Relaxed surfaces of LiSi2N3 (P61)

Miller indices refer to the conventional cell with roughly a = 5.3 Å, c = 14.3 Å. A slab's termination, or an adsorbate's site, needn't be the most stable one. Unless it was free, the lattice is the bulk crystal's, which may come from another functional.

A (10-10) slab (18 Li, 54 N and 36 Si atoms), relaxed in r2SCAN:
108
Lattice="5.2761 0 0 0 14.1974 0 0 0 27.7274" pbc="T T F"
N 1.473 11.143 6.858
Li 2.055 4.46 7.313
N 1.992 6.43 7.314
Si 3.377 7.243 7.544
N 3.485 8.929 7.521
Si 2.033 9.902 7.76
N 3.963 2.861 8.219
N 4.588 6.276 8.223
Li 4.344 13.863 8.192
Si 1.033 11.987 8.251
N 0.864 8.74 8.419
N 1.059 13.684 8.443
Li 0.708 2.222 8.452
Si 0.918 6.998 8.499
Si 4.535 4.443 8.724
Si 4.626 9.518 8.742
N 4.752 11.266 8.796
N 0.911 4.215 8.852
N 2.107 11.057 9.411
Si 3.427 2.573 9.841
Si 1.735 14.143 9.929
Si 3.578 11.75 9.952
N 1.923 1.734 10.134
N 3.415 4.386 10.135
N 3.405 13.507 10.113
Si 1.732 4.846 10.164
N 1.468 6.605 10.173
N 3.952 8.851 10.153
Li 1.953 9.243 10.222
Li 3.639 6.909 10.322
N 4.516 1.807 11.062
N 0.784 13.651 11.247
Si 4.479 0.006 11.336
Li 0.936 11.688 11.351
Si 0.911 2.338 11.469
N 1.1 4.103 11.6
N 4.137 11.173 11.551
Si 4.412 9.431 11.654
Li 4.401 4.68 11.82
Si 0.835 7.167 11.752
N 0.835 8.957 11.941
N 4.577 6.583 12.006
N 3.8 13.677 12.919
Li 1.706 14.109 12.934
N 1.413 1.836 12.992
Li 3.399 2.287 13.011
N 1.894 6.467 12.952
N 3.423 8.836 12.997
Si 1.77 4.712 13.126
Si 3.63 11.884 13.057
Si 3.527 7.088 13.204
Si 1.836 9.515 13.291
N 1.964 11.306 13.3
N 3.336 4.2 13.42
N 4.578 11.299 14.308
Si 0.802 2.416 14.436
N 0.674 4.208 14.428
Si 4.387 14.187 14.523
Si 0.868 11.81 14.602
N 4.491 1.737 14.731
Si 4.285 4.785 14.671
N 1.225 8.934 14.735
Li 4.515 9.385 14.716
N 4.114 6.579 14.809
Li 0.932 7.01 14.793
N 0.744 13.566 14.775
N 3.338 13.682 15.721
N 1.803 1.859 15.786
Li 3.514 11.779 15.907
Si 1.803 0.068 15.975
Si 3.502 2.333 16.074
N 1.538 11.202 16.127
N 3.777 4.075 16.176
Si 1.727 9.437 16.258
Li 1.702 4.589 16.376
Si 3.435 7.104 16.391
N 1.854 6.552 16.48
N 3.398 8.906 16.665
Li 4.275 14.008 17.405
Li 0.685 2.144 17.505
N 3.963 1.753 17.575
N 4.509 6.408 17.614
N 0.715 8.833 17.593
N 4.499 11.485 17.592
Si 0.906 11.945 17.563
N 1.17 13.704 17.555
Si 4.336 4.652 17.776
Si 0.903 7.045 17.799
Si 4.488 9.672 17.886
N 0.531 3.959 18.316
N 3.163 4.167 18.931
N 1.727 11.314 18.875
Si 3.288 2.419 18.986
Si 3.379 11.542 19.004
Si 1.72 14.096 19.229
N 1.774 1.642 19.309
N 1.579 6.585 19.284
Li 1.93 9.321 19.275
Si 1.605 4.888 19.477
Li 3.571 6.764 19.536
N 3.951 9.96 19.509
N 3.326 13.375 19.504
Si 0.605 2.804 19.968
Si 4.537 0.144 20.184
N 4.429 1.83 20.206
Li 0.583 11.559 20.414
N 0.646 13.529 20.413
N 1.165 4.044 20.869

A (10-10) slab (18 Li, 54 N and 36 Si atoms), relaxed in r2SCAN with the first 36 atoms held:
108
Lattice="5.2761 0 0 0 14.1974 0 0 0 26.7343" pbc="T T F"
N 1.852 1.838 11.599
N 3.408 13.682 11.615
Si 1.844 0.043 11.797
Li 3.58 11.758 11.825
Si 3.542 2.342 11.87
N 3.73 4.099 11.86
Si 1.734 9.441 11.91
N 1.546 11.197 11.92
Li 1.696 4.66 11.955
Si 3.432 7.142 11.983
N 1.869 6.583 12.165
N 3.425 8.936 12.181
N 4.477 6.465 13.214
N 0.747 8.831 13.244
N 1.178 13.669 13.348
Li 4.372 14.124 13.326
N 4.104 1.85 13.371
Li 0.792 2.293 13.392
Si 4.391 4.708 13.382
Si 0.85 7.075 13.402
Si 1.003 11.874 13.44
Si 4.435 9.508 13.534
N 0.696 4.217 13.646
N 4.602 11.303 13.639
N 3.312 4.204 14.71
N 1.942 11.315 14.704
Si 3.479 2.409 14.816
Si 1.635 4.775 14.909
Si 1.788 14.173 14.947
N 1.46 6.57 15.001
Li 3.543 7.026 15.023
N 3.81 8.949 14.979
Li 1.846 9.392 14.958
Si 3.523 11.807 14.968
N 1.891 1.733 15.105
N 3.437 13.564 15.135
Li 0.294 11.971 6.225
N 0.863 13.589 6.868
N 4.494 1.831 7.115
Li 4.383 4.777 7.208
N 4.07 11.174 7.201
N 1.003 4.162 7.283
Si 4.862 0.207 7.369
Si 0.638 2.575 7.532
N 4.543 6.703 7.551
Si 0.693 7.42 7.796
N 0.874 9.109 7.784
Si 4.685 9.976 8.158
Li 1.933 0.031 8.306
N 1.885 6.541 8.584
Si 3.663 12.016 8.62
Li 3.383 2.373 8.674
Si 1.746 4.722 8.7
N 3.859 13.742 8.745
N 1.487 1.87 8.812
Si 3.531 7.122 8.826
N 3.514 8.866 8.84
N 3.35 4.312 9.014
Si 1.984 9.616 9.073
N 2.156 11.35 9.197
N 4.794 11.141 9.714
N 0.698 4.244 10.151
Si 0.859 2.437 10.258
Si 4.281 4.775 10.319
Si 0.971 11.841 10.332
Si 4.418 0.017 10.368
N 4.112 6.581 10.431
N 1.222 8.934 10.417
N 4.538 1.76 10.544
Li 0.93 6.991 10.512
Li 4.552 9.343 10.564
N 0.75 13.54 10.605
N 4.497 1.874 16.157
N 0.765 13.713 16.17
Si 4.486 0.084 16.337
Li 0.882 11.813 16.288
Si 0.911 2.335 16.425
N 1.116 4.095 16.458
Li 4.287 4.596 16.499
Si 4.338 9.435 16.5
N 4.215 11.193 16.492
Si 0.76 7.094 16.578
N 4.447 6.556 16.726
N 0.731 8.868 16.784
N 1.81 6.437 17.849
N 3.822 13.726 17.841
N 3.317 8.863 17.868
N 1.895 11.356 17.872
Si 3.506 11.989 17.899
N 1.414 1.815 17.951
Si 1.716 4.67 18.028
Si 3.468 7.095 18.016
Si 1.731 9.624 18.04
Li 1.793 14.072 17.996
Li 3.28 2.043 18.342
N 3.252 4.082 18.401
Si 0.433 2.289 19.19
Si 4.363 4.968 19.225
N 0.542 4.062 19.281
Si 0.817 11.556 19.321
N 4.329 11.806 19.38
Si 4.824 13.752 19.382
N 4.21 6.589 19.504
N 0.935 9.769 19.559
Li 4.179 9.832 19.722
N 1.126 13.207 19.688
N 4.614 1.247 19.81
Li 0.598 7.703 19.797

A (11-20) slab (24 Li, 72 N and 48 Si atoms), relaxed in r2SCAN:
144
Lattice="9.1385 0 0 0 14.1974 0 0 0 23.2644" pbc="T T F"
N 4.988 9.945 6.753
N 7.458 0.162 7.042
N 7.707 3.646 7.023
Li 4.653 6.187 7.066
N 1.308 8.713 7.107
Li 3.137 9.459 7.131
Li 7.716 12.339 7.054
Li 1.469 2.165 7.228
N 1.753 13.639 7.228
N 4.306 4.216 7.319
Si 7.626 1.958 7.421
N 1.461 4.133 7.409
N 7.705 8.937 7.542
Si 4.639 11.538 7.47
N 4.627 13.386 7.521
Si 1.361 7.15 7.562
Si 7.636 7.255 7.632
Si 1.7 12.057 7.647
Si 4.519 2.631 7.692
N 9.017 6.287 7.689
Si 9.004 4.353 7.857
Si 6.077 0.031 8.009
Li 6.238 4.532 8.044
Si 6.129 9.66 7.971
N 3.046 11.211 7.992
Li 0.046 14.192 8.023
N 5.913 1.812 8.057
Si 2.833 4.663 8.134
N 6.249 6.561 8.145
Si 0.169 9.508 8.113
N 0.241 11.313 8.204
Si 3.127 14.1 8.158
N 3.219 1.691 8.262
N 2.772 6.495 8.262
N 9.037 1.81 8.36
N 6.175 11.368 8.355
N 5.817 8.845 9.594
N 8.828 4.18 9.733
N 0.278 8.945 9.703
N 6.359 13.693 9.742
N 3.118 4.056 9.785
Si 5.98 7.087 9.77
N 2.891 13.688 9.802
Si 9.092 2.407 9.885
Li 3.121 11.77 9.936
Si 3 2.304 9.96
Li 0.025 6.997 10.044
Si 3.007 7.163 9.961
Si 0.018 11.799 9.989
Si 6.289 11.927 9.956
Li 6.01 2.24 10.066
N 6.01 4.186 10.126
N 3.105 8.916 10.174
N 0.073 13.541 10.185
N 4.507 6.437 10.447
N 1.463 1.803 10.609
Li 7.679 9.378 10.637
N 7.697 11.31 10.609
Si 1.6 0.018 10.72
Li 1.434 4.685 10.747
Si 4.509 4.673 10.689
Si 7.471 4.736 10.718
Si 1.522 9.435 10.736
Si 4.664 9.517 10.745
N 7.334 6.561 10.835
Li 4.548 14.13 10.764
Si 7.682 14.187 10.797
N 7.839 1.731 10.895
N 1.736 6.589 10.877
N 1.386 11.19 10.909
N 4.884 11.312 10.86
N 4.259 1.841 10.962
N 4.879 8.939 12.302
N 7.753 4.091 12.355
N 4.255 4.214 12.404
N 1.3 8.83 12.369
N 1.805 13.66 12.429
N 7.403 13.688 12.387
Si 7.616 2.336 12.529
Si 4.475 2.419 12.519
Li 4.59 7.031 12.501
Si 1.457 7.088 12.468
Si 7.539 7.117 12.544
Si 1.668 11.835 12.547
Li 7.705 11.784 12.518
Li 1.459 2.28 12.627
Si 4.629 11.772 12.576
N 1.442 4.211 12.655
N 7.675 8.902 12.655
N 4.631 13.536 12.817
N 6.033 1.817 13.09
N 9.065 6.442 13.08
N 3.129 11.284 13.138
Li 3.129 9.339 13.198
Li 9.113 14.095 13.221
Si 6.131 0.064 13.303
Li 6.018 4.671 13.329
Si 9.12 4.7 13.275
Si 2.85 4.828 13.308
Si 6.138 9.403 13.304
Si 0.047 9.505 13.38
N 2.779 6.594 13.522
N 6.248 6.59 13.462
N 6.021 11.155 13.48
N 0.31 11.279 13.532
Si 3.159 14.186 13.495
N 8.86 1.846 13.561
N 3.322 1.746 13.671
N 2.964 4.269 14.909
N 0.101 8.908 14.905
N 5.919 8.79 15.003
N 6.366 13.594 15.002
N 8.898 4.215 15.061
Si 6.011 7.001 15.106
Si 6.305 11.762 15.13
N 2.889 13.66 15.119
Si 8.97 2.409 15.152
Li 9.093 7.093 15.242
N 3.226 8.91 15.207
Li 2.901 11.631 15.22
Si 3.009 2.561 15.294
N 6.093 4.112 15.273
Si 3.062 7.13 15.255
Si 0.135 11.452 15.407
Si 1.502 0.156 15.632
Si 7.439 4.959 15.617
Si 4.62 9.73 15.573
N 0.121 13.386 15.575
Si 7.777 0.052 15.703
N 1.434 1.838 15.723
N 4.512 6.287 15.743
Si 4.5 4.439 15.795
Si 1.512 9.057 15.843
N 7.678 11.232 15.856
N 4.832 11.314 15.945
N 7.385 6.54 16.036
Li 7.67 9.263 16.036
Li 6.001 2.36 16.133
N 7.831 1.615 16.157
Li 1.422 5.24 16.21
N 1.68 7.26 16.222
N 1.432 10.744 16.241
Li 4.485 13.286 16.198
N 4.15 2.846 16.512

A (0001) slab (12 Li, 36 N and 24 Si atoms), relaxed in r2SCAN with the first 30 atoms held:
72
Lattice="5.2761 0 0 0 9.1385 0 0 0 28.2574" pbc="T T F"
N 4.529 1.354 11.762
N 1.891 5.923 11.762
N 1.852 0.291 11.868
N 1.466 3.088 11.88
N 4.49 4.86 11.868
N 4.104 7.658 11.88
Li 3.43 3.068 12.323
Li 0.792 7.637 12.323
Si 3.542 0.02 12.372
Si 0.841 1.644 12.439
Si 0.904 4.589 12.372
Si 3.479 6.213 12.439
N 3.73 0.03 14.129
N 1.092 4.599 14.129
N 0.674 1.749 14.234
N 3.334 2.814 14.247
N 3.312 6.318 14.234
N 0.696 7.383 14.247
Si 1.753 3.077 14.738
Li 4.334 4.504 14.689
Si 4.391 7.647 14.738
Li 1.696 9.073 14.689
Si 4.273 1.55 14.805
Si 1.635 6.119 14.805
N 1.839 3.245 16.495
N 4.477 7.814 16.495
N 4.099 1.458 16.6
N 4.507 4.295 16.613
N 1.46 6.027 16.6
N 1.869 8.864 16.613
Li 3.621 0.057 6.76
N 4.64 1.885 7.028
N 1.6 0.077 7.135
N 1.966 6.401 7.088
N 4.657 7.449 7.32
Li 1.146 4.665 7.443
N 1.946 2.898 7.484
Si 0.919 1.552 7.619
Si 1.017 7.697 7.619
Si 3.435 6.512 7.773
Si 3.489 2.62 7.895
N 0.764 1.32 9.43
N 3.395 5.876 9.395
N 3.397 0.363 9.483
N 0.73 4.899 9.466
N 1.235 7.698 9.521
N 3.864 3.106 9.563
Li 1.686 3.16 9.811
Li 4.445 7.781 9.853
Si 1.836 0.111 10.031
Si 4.46 1.517 10.043
Si 4.474 4.678 10.045
Si 1.75 6.108 9.997
Si 3.485 3.044 17.025
Li 0.898 1.471 17.119
Li 3.485 5.928 17.071
Si 0.881 7.608 17.077
Si 3.433 9.086 17.114
Si 0.772 4.455 17.254
N 3.395 3.026 18.698
N 0.744 7.82 18.881
N 3.435 8.881 18.926
N 0.692 4.204 19.074
N 3.763 5.993 19.21
Si 4.385 7.477 19.163
Li 4.488 1.539 19.614
Si 4.146 4.335 19.611
Si 1.791 9.067 19.641
N 1.228 1.506 19.664
Si 1.991 3.088 19.749
Li 1.993 5.647 20.239
N 2.972 3.998 20.868

A (20-21) slab (30 Li, 90 N and 60 Si atoms), relaxed in r2SCAN with the first 64 atoms held:
180
Lattice="5.2761 0 0 2.6381 28.7601 0 0 0 25.2009" pbc="T T F"
Si 1.753 3.686 10.748
Si 4.482 13.348 10.697
N 3.81 22.362 10.742
N 4.49 15.152 10.787
Li 7.123 22.802 10.792
N 7.218 24.742 10.847
N 3.334 3.158 10.93
N 1.839 5.447 10.861
Si 3.488 6.019 11.143
Si 6.18 15.607 11.134
Si 3.523 25.185 11.185
N 3.385 7.778 11.267
N 6.368 17.343 11.404
Si 7.065 27.525 11.541
Li 4.334 17.881 11.587
N 3.437 26.893 11.63
Si 1.797 8.4 11.66
Si 0.841 1.188 11.798
Si 3.641 10.751 11.944
N 4.529 0.474 11.976
N 0.674 2.977 11.979
N 1.964 10.155 12.049
Si 6.07 20.327 12.009
N 3.816 12.538 12.138
N 4.507 19.747 12.099
Li 1.733 12.991 12.189
Si 4.273 3.509 12.266
Si 4.372 22.609 12.302
N 1.466 14.883 12.538
N 6.063 22.068 12.489
N 4.099 5.266 12.642
Li 3.43 15.317 12.629
N 4.184 24.342 12.591
Li 6.218 24.91 12.586
Li 0.905 5.713 12.736
N 6.046 26.843 12.685
N 1.852 0.409 13.043
N 1.172 7.619 12.998
Li 4.485 8.059 13.048
Si 1.753 17.703 13.003
Si 4.482 27.365 12.953
N 4.58 9.999 13.102
N 1.839 19.464 13.117
N 3.334 17.175 13.185
Si 3.542 0.864 13.39
Si 6.161 10.442 13.441
Si 3.488 20.036 13.399
N 3.385 21.795 13.522
N 3.73 2.6 13.66
Li 1.696 3.138 13.843
Si 4.426 12.782 13.797
N 6.075 12.15 13.885
Si 7.073 22.417 13.916
Si 6.117 15.205 14.054
N 4.529 14.491 14.232
N 5.95 16.994 14.235
Si 3.641 24.768 14.199
Si 3.432 5.584 14.265
N 7.24 24.172 14.305
N 1.869 5.004 14.355
N 3.816 26.555 14.393
Li 7.01 27.008 14.444
Si 4.273 17.526 14.522
Si 1.734 7.866 14.558
Si 4.447 9.265 7
Li 6.929 18.604 7.015
N 6.07 27.779 6.956
Si 4.599 28.308 7.319
Si 3.454 20.951 7.422
N 1.832 1.265 7.476
N 3.319 3.689 7.526
N 1.888 20.387 7.461
N 4.597 10.997 7.565
Li 4.421 14.2 7.602
Si 3.318 2.049 7.682
N 6.325 13.379 7.724
Si 6.097 11.733 7.796
N 4.143 16.333 8.038
N 3.413 22.684 8.028
Li 3.528 25.549 7.951
N 3.384 27.509 8.028
Si 1.928 4.437 8.087
Li 3.673 6.486 8.122
Li 6.178 16.016 8.121
N 6.891 24.94 8.093
N 1.612 6.035 8.198
Si 7.141 23.337 8.197
Si 7.06 27.98 8.278
N 3.978 8.388 8.366
Li 1.887 8.667 8.424
N 1.942 10.69 8.426
N 4.488 19.905 8.432
N 4.495 1.14 8.47
Si 4.522 18.029 8.614
N 6.204 17.889 8.652
Si 6.116 20.577 8.761
Si 0.841 1.64 8.89
Si 3.492 11.229 8.894
N 5.969 22.365 8.942
N 1.044 3.364 9.124
Si 1.768 13.573 9.289
Li 4.395 3.954 9.367
N 3.415 12.93 9.352
Si 4.44 23.11 9.406
Si 3.47 16.033 9.597
Si 6.3 25.452 9.623
Si 0.818 6.339 9.736
N 1.915 15.254 9.725
N 4.513 5.777 9.818
N 4.607 24.877 9.757
N 6.478 27.27 9.814
Si 4.374 8.606 10.022
N 3.385 17.774 9.952
Li 4.354 27.669 9.968
Si 1.719 18.278 10.079
N 1.435 0.87 10.243
N 0.798 8.079 10.213
N 4.125 10.336 10.294
Li 6.215 10.861 10.392
N 6.053 12.815 10.435
N 6.723 20.004 10.353
Li 3.41 1.255 10.47
Li 3.562 20.409 10.468
N 3.449 7.324 14.673
N 4.076 0.136 14.789
Li 0.77 0.639 14.826
N 1.532 9.603 14.884
Li 3.557 10.24 14.885
N 4.061 19.225 14.908
N 3.384 12.195 14.99
Li 6.141 19.741 14.964
N 6.405 21.621 15.232
Si 4.38 3.001 15.315
Si 1.767 12.614 15.274
N 1.83 14.451 15.326
N 4.484 4.765 15.391
N 4.594 24.082 15.384
N 0.675 2.444 15.521
Li 4.448 22.097 15.495
Si 3.529 14.829 15.636
Si 0.903 5.24 15.699
N 0.784 7.029 15.779
N 3.686 16.569 15.845
Si 6.206 24.372 15.813
Li 1.727 16.979 16.001
Si 4.505 7.654 16.068
Si 4.451 26.795 16.082
N 6.089 26.187 16.181
Si 3.413 0.595 16.286
N 3.259 2.312 16.436
N 4.561 9.428 16.503
Si 0.953 10.185 16.543
N 4.513 28.533 16.451
N 6.274 11.899 16.607
Si 3.342 19.544 16.558
N 1.849 18.708 16.719
Li 4.303 12.319 16.795
N 3.266 21.194 16.796
Si 1.626 2.925 16.934
Si 6.961 21.933 16.882
N 1.565 4.639 17.135
N 6.913 23.61 17.106
Si 7.277 26.866 17.142
N 4.174 14.32 17.158
Li 3.521 24.133 17.24
N 3.443 26.152 17.26
Li 3.536 5.116 17.359
Si 4.379 16.884 17.377
Si 0.758 0.587 17.504
N 3.655 7.225 17.51
Li 6.081 13.864 17.526
N 7.147 28.538 17.454
Si 3.3 8.871 17.597
N 4.495 18.565 17.628
Si 5.968 19.468 17.635
Li 1.648 6.71 17.723
N 1.804 9.425 17.798
N 4.697 15.358 18.029
N 5.973 21.042 17.993
N 1.155 1.946 18.247
